Relaxed structures: NaLaTi2O6

One point defect at a time was put into NaLaTi2O6: Ti-on-Na antisite; Ti vacancy (site 1 of 2). The perfect cell has 40 atoms. Its lattice was held, and the atoms relaxed.

NaLaTi2O6 (R3), relaxed in r2SCAN+D3(BJ):
{"group": "R3", "cell": {"a": 5.452, "c": 13.333}, "sites": [["La", "3a", 0, 0, 0.4927], ["Na", "3a", 0, 0, 0.9954], ["O", "9b", 0.1121, 0.778, 0.8189], ["O", "9b", 0.1126, 0.3342, 0.319], ["Ti", "3a", 0, 0, 0.2431], ["Ti", "3a", 0, 0, 0.7418]]}

A neutral Ti-on-Na antisite in NaLaTi2O6 (R3), 40-atom cell, relaxed in r2SCAN:
{"group": "R3", "cell": {"a": 10.936, "c": 13.378}, "sites": [["La", "3a", 0, 0, 0.5139], ["La", "9b", 0.1734, 0.8227, 0.844], ["Na", "9b", 0.0086, 0.5015, 0.0138], ["O", "9b", 0.0085, 0.8068, 0.0024], ["O", "9b", 0.0097, 0.7238, 0.5039], ["O", "9b", 0.0452, 0.8754, 0.6771], ["O", "9b", 0.0583, 0.3818, 0.6892], ["O", "9b", 0.0697, 0.17, 0.185], ["O", "9b", 0.1122, 0.4411, 0.1849], ["O", "9b", 0.1594, 0.0359, 0.8524], ["O", "9b", 0.17, 0.1053, 0.3472], ["Ti", "3a", 0, 0, 0.2657], ["Ti", "3a", 0, 0, 0.757], ["Ti", "3a", 0, 0, 0.9413], ["Ti", "9b", 0.0023, 0.4976, 0.7612], ["Ti", "9b", 0.005, 0.5032, 0.264]]}

A neutral Ti-on-Na antisite in NaLaTi2O6 (R3), 40-atom cell, relaxed in PBEsol:
{"group": "R3", "cell": {"a": 10.9, "c": 13.321}, "sites": [["La", "3a", 0, 0, 0.5146], ["La", "9b", 0.1743, 0.8231, 0.8444], ["Na", "9b", 0.0084, 0.5012, 0.014], ["O", "9b", 0.0088, 0.8101, 0.0023], ["O", "9b", 0.0094, 0.722, 0.5039], ["O", "9b", 0.0449, 0.876, 0.6763], ["O", "9b", 0.0588, 0.3817, 0.6893], ["O", "9b", 0.0692, 0.1699, 0.1853], ["O", "9b", 0.1118, 0.4412, 0.1844], ["O", "9b", 0.1577, 0.0343, 0.8522], ["O", "9b", 0.1704, 0.106, 0.3473], ["Ti", "3a", 0, 0, 0.2662], ["Ti", "3a", 0, 0, 0.755], ["Ti", "3a", 0, 0, 0.9426], ["Ti", "9b", 0.0025, 0.4978, 0.7617], ["Ti", "9b", 0.0036, 0.5023, 0.2639]]}

A neutral Ti-on-Na antisite in NaLaTi2O6 (R3), 40-atom cell, relaxed in r2SCAN+D3(BJ):
{"group": "R3", "cell": {"a": 10.904, "c": 13.333}, "sites": [["La", "3a", 0, 0, 0.5139], ["La", "9b", 0.1737, 0.8232, 0.8441], ["Na", "9b", 0.0086, 0.5014, 0.0138], ["O", "9b", 0.0083, 0.8078, 0.0026], ["O", "9b", 0.0097, 0.7237, 0.5038], ["O", "9b", 0.0447, 0.8748, 0.6772], ["O", "9b", 0.0577, 0.3815, 0.6889], ["O", "9b", 0.0696, 0.1701, 0.1851], ["O", "9b", 0.1122, 0.441, 0.1848], ["O", "9b", 0.1597, 0.0364, 0.8521], ["O", "9b", 0.17, 0.106, 0.3473], ["Ti", "3a", 0, 0, 0.2658], ["Ti", "3a", 0, 0, 0.757], ["Ti", "3a", 0, 0, 0.942], ["Ti", "9b", 0.0023, 0.498, 0.7613], ["Ti", "9b", 0.0048, 0.5029, 0.2639]]}

A neutral Ti vacancy (site 1 of 2) in NaLaTi2O6 (R3), 40-atom cell, spin-polarized, relaxed in r2SCAN:
{"group": "R3", "cell": {"a": 10.936, "c": 13.378}, "sites": [["La", "3a", 0, 0, 0.5364], ["La", "9b", 0.0227, 0.5108, 0.5109], ["Na", "3a", 0, 0, 0.0311], ["Na", "9b", 0.0131, 0.5064, 0.0122], ["O", "9b", 0.0053, 0.7837, 0.007], ["O", "9b", 0.0084, 0.2277, 0.5067], ["O", "9b", 0.0474, 0.1673, 0.1736], ["O", "9b", 0.048, 0.8732, 0.6772], ["O", "9b", 0.0591, 0.3889, 0.673], ["O", "9b", 0.0602, 0.6744, 0.1752], ["O", "9b", 0.1677, 0.0807, 0.8472], ["O", "9b", 0.169, 0.1073, 0.3399], ["Ti", "3a", 0, 0, 0.2678], ["Ti", "9b", 0.0036, 0.4984, 0.7635], ["Ti", "9b", 0.0084, 0.5079, 0.2676]]}

A neutral Ti vacancy (site 1 of 2) in NaLaTi2O6 (R3), 40-atom cell, spin-polarized, relaxed in PBEsol:
{"group": "R3", "cell": {"a": 10.9, "c": 13.321}, "sites": [["La", "3a", 0, 0, 0.5223], ["La", "9b", 0.0286, 0.5126, 0.5028], ["Na", "3a", 0, 0, 0.0168], ["Na", "9b", 0.0008, 0.4974, 0.0062], ["O", "9b", 0.0051, 0.2718, 0.0046], ["O", "9b", 0.0085, 0.2312, 0.5061], ["O", "9b", 0.0385, 0.1638, 0.1809], ["O", "9b", 0.062, 0.6803, 0.1883], ["O", "9b", 0.0681, 0.8971, 0.6748], ["O", "9b", 0.11, 0.6716, 0.6872], ["O", "9b", 0.1656, 0.1129, 0.352], ["O", "9b", 0.1733, 0.0827, 0.8447], ["Ti", "3a", 0, 0, 0.2554], ["Ti", "9b", 0.0012, 0.5025, 0.2609], ["Ti", "9b", 0.1669, 0.8306, 0.0922]]}

A neutral Ti vacancy (site 1 of 2) in NaLaTi2O6 (R3), 40-atom cell, spin-polarized, relaxed in r2SCAN+D3(BJ):
{"group": "R3", "cell": {"a": 10.904, "c": 13.333}, "sites": [["La", "3a", 0, 0, 0.5344], ["La", "9b", 0.0223, 0.5102, 0.5108], ["Na", "3a", 0, 0, 0.0308], ["Na", "9b", 0.012, 0.5055, 0.0115], ["O", "9b", 0.0044, 0.7839, 0.0079], ["O", "9b", 0.009, 0.2282, 0.5061], ["O", "9b", 0.0467, 0.1671, 0.1742], ["O", "9b", 0.0486, 0.8746, 0.6774], ["O", "9b", 0.0585, 0.389, 0.6725], ["O", "9b", 0.0604, 0.6749, 0.1763], ["O", "9b", 0.1673, 0.0809, 0.8468], ["O", "9b", 0.1689, 0.1088, 0.3408], ["Ti", "3a", 0, 0, 0.2674], ["Ti", "9b", 0.0035, 0.4985, 0.7631], ["Ti", "9b", 0.0087, 0.5083, 0.2674]]}
